Relaxed surfaces of S2InGaSe (P-3m1)

Miller indices refer to the conventional cell with roughly a = 3.8 Å, c = 18.6 Å. A slab's termination, or an adsorbate's site, needn't be the most stable one. Unless it was free, the lattice is the bulk crystal's, which may come from another functional.

A (0001) slab (4 Ga, 4 In, 8 S and 4 Se atoms), relaxed in r2SCAN+rVV10 with the first 10 atoms held:
20
Lattice="3.8249 0 0 -1.9125 3.3125 0 0 0 48.2354" pbc="T T F"
S 0 2.208 16.346
In 1.912 1.104 17.564
S 0 0 19.203
Ga 0 0 21.394
Se 0 2.208 22.497
Se 1.912 1.104 25.739
Ga 0 0 26.842
S 0 0 29.032
In 0 2.208 30.671
S 1.912 1.104 31.889
Se 1.912 1.104 7.17
Ga 0 0 8.273
S 0 0 10.464
In 0 2.208 12.103
S 1.912 1.104 13.321
S 0 2.208 34.915
In 1.912 1.104 36.133
S 0 0 37.772
Ga 0 0 39.962
Se 0 2.208 41.065
